Relaxed structures: Im-3m Ta(110) on Pm-3m ZrRh3(110)

6 cells of Ta(110) on 2 of ZrRh3(110), with [1-1-1] along [1-10]; the film is strained by −2.8% and −2.8% in the plane and +3.1% along its normal. The learned potential PET-MAD placed the film on the substrate, for up to three pairs of terminations. DFT then relaxed up to 6 Å on each side of the interface, with the rest of the substrate held and the rest of the film rigid, and the same atoms of each slab alone.

The interface (Rh30Ta30Zr10), relaxed in r2SCAN+rVV10:
70
Lattice="0 5.5464 0 -7.8438 0 0 0 0 38.4" pbc="T T F"
Rh -7.843 5.54 7.303
Rh -3.921 5.54 7.303
Zr -7.842 2.772 7.374
Zr -3.92 2.772 7.374
Rh -5.882 1.383 8.548
Rh -1.96 1.383 8.548
Rh -5.883 4.156 8.549
Rh -1.961 4.156 8.549
Zr -3.923 0.001 9.984
Zr -0.001 0.001 9.984
Rh -3.922 2.772 9.96
Rh 0 2.772 9.96
Rh -5.883 1.387 11.358
Rh -1.961 1.387 11.358
Rh -5.883 4.156 11.359
Rh -1.961 4.156 11.359
Rh -3.922 0 12.737
Rh 0 0 12.737
Zr -3.922 2.773 12.737
Zr 0 2.773 12.737
Rh -5.883 1.387 14.124
Rh -1.961 1.387 14.124
Rh -5.883 4.16 14.124
Rh -1.961 4.16 14.124
Zr -3.922 0 15.512
Zr 0 0 15.5
Rh -3.922 2.773 15.495
Rh 0 2.773 15.51
Rh -5.881 1.399 16.879
Rh -1.947 1.365 16.884
Rh -1.964 4.147 16.879
Rh -5.897 4.181 16.885
Zr -3.922 2.773 18.192
Zr 0 2.773 18.238
Rh -0.001 -0.001 18.347
Rh -3.922 0 18.384
Rh -5.899 1.159 19.597
Rh -2.022 1.555 19.618
Rh -5.823 3.99 19.618
Rh -1.946 4.387 19.598
Ta -3.918 1.385 21.476
Ta -3.929 4.156 21.477
Ta -1.284 0.375 21.737
Ta -6.523 2.393 21.685
Ta -1.324 3.151 21.685
Ta -6.565 5.168 21.736
Ta -5.197 0.512 24.015
Ta -2.648 2.259 24.013
Ta -5.2 3.283 24.013
Ta -2.651 5.031 24.016
Ta -7.836 1.381 24.068
Ta -0.011 4.161 24.068
Ta -1.309 0.46 26.424
Ta -3.924 1.385 26.424
Ta -6.538 2.309 26.424
Ta -1.309 3.233 26.424
Ta -3.924 4.158 26.424
Ta -6.538 5.082 26.424
Ta -5.231 0.462 28.846
Ta -0.002 1.386 28.846
Ta -2.616 2.31 28.846
Ta -5.231 3.235 28.846
Ta -0.002 4.159 28.846
Ta -2.616 5.084 28.846
Ta -1.309 0.459 31.13
Ta -3.923 1.383 31.13
Ta -6.538 2.308 31.13
Ta -1.309 3.232 31.13
Ta -3.923 4.156 31.13
Ta -6.538 5.081 31.13

The strained slab of Im-3m Ta(110) alone (Ta30), relaxed in r2SCAN+rVV10:
30
Lattice="0 5.5464 0 -7.8438 0 0 0 0 23.04" pbc="T T F"
Ta -1.311 0.454 6.838
Ta -3.926 1.378 6.838
Ta -6.54 2.303 6.838
Ta -1.311 3.227 6.838
Ta -3.926 4.152 6.838
Ta -6.54 5.076 6.838
Ta -5.233 0.454 9.158
Ta -0.004 1.378 9.158
Ta -2.618 2.302 9.158
Ta -5.233 3.227 9.158
Ta -0.004 4.151 9.158
Ta -2.618 5.076 9.158
Ta -1.311 0.453 11.518
Ta -3.925 1.378 11.518
Ta -6.54 2.302 11.518
Ta -1.311 3.227 11.518
Ta -3.925 4.151 11.518
Ta -6.54 5.075 11.518
Ta -5.232 0.455 13.94
Ta -0.003 1.379 13.94
Ta -2.618 2.304 13.94
Ta -5.232 3.228 13.94
Ta -0.003 4.152 13.94
Ta -2.618 5.077 13.94
Ta -1.31 0.452 16.224
Ta -3.925 1.376 16.224
Ta -6.54 2.301 16.224
Ta -1.31 3.225 16.224
Ta -3.925 4.15 16.224
Ta -6.54 5.074 16.224

The interface (Rh30Ta30Zr10), relaxed in r2SCAN+rVV10:
70
Lattice="0 5.5464 0 -7.8438 0 0 0 0 38.4" pbc="T T F"
Rh -5.883 1.417 7.176
Rh -1.961 1.417 7.176
Rh -5.88 4.128 7.175
Rh -1.958 4.128 7.175
Zr -3.922 0.002 8.396
Zr 0 0.002 8.396
Rh -3.921 2.775 8.433
Rh 0.001 2.775 8.433
Rh -5.882 1.377 9.81
Rh -1.96 1.377 9.81
Rh -5.883 4.171 9.811
Rh -1.961 4.171 9.811
Rh -3.922 0.001 11.191
Rh 0 0.001 11.191
Zr -3.923 2.776 11.187
Zr -0.001 2.776 11.187
Rh -5.883 1.387 12.563
Rh -1.961 1.387 12.563
Rh -5.883 4.16 12.563
Rh -1.961 4.16 12.563
Zr -3.922 0 13.95
Zr 0 0 13.95
Rh -3.922 2.773 13.95
Rh 0 2.773 13.95
Rh -5.885 1.39 15.338
Rh -1.961 1.388 15.333
Rh -5.881 4.157 15.338
Rh -1.957 4.159 15.331
Rh -7.843 0.011 16.691
Zr -3.916 2.767 16.682
Zr -0.004 2.782 16.674
Rh -3.921 5.538 16.674
Rh -5.868 4.117 18.149
Rh -5.907 1.431 18.151
Rh -1.98 1.409 18.187
Rh -1.928 4.144 18.181
Zr -3.925 0.102 19.249
Zr 0.001 5.447 19.287
Rh -0.045 2.648 19.578
Rh -3.86 2.904 19.561
Ta -2.082 1.387 21.528
Ta -2.105 4.162 21.521
Ta -4.766 2.178 21.716
Ta -7.322 3.359 21.818
Ta -4.758 4.922 21.88
Ta -7.326 0.607 21.954
Ta -3.39 0.469 24.103
Ta -0.82 2.291 24.116
Ta -3.401 3.237 24.075
Ta -0.836 5.061 24.138
Ta -5.996 1.389 24.199
Ta -6.036 4.16 24.206
Ta -7.335 0.458 26.532
Ta -2.106 1.382 26.532
Ta -4.72 2.307 26.532
Ta -7.335 3.231 26.532
Ta -2.106 4.156 26.532
Ta -4.72 5.08 26.532
Ta -3.413 0.459 28.953
Ta -6.027 1.384 28.953
Ta -0.798 2.308 28.953
Ta -3.413 3.232 28.953
Ta -6.027 4.157 28.953
Ta -0.798 5.081 28.953
Ta -7.334 0.457 31.237
Ta -2.105 1.381 31.237
Ta -4.72 2.305 31.237
Ta -7.334 3.23 31.237
Ta -2.105 4.154 31.237
Ta -4.72 5.079 31.237
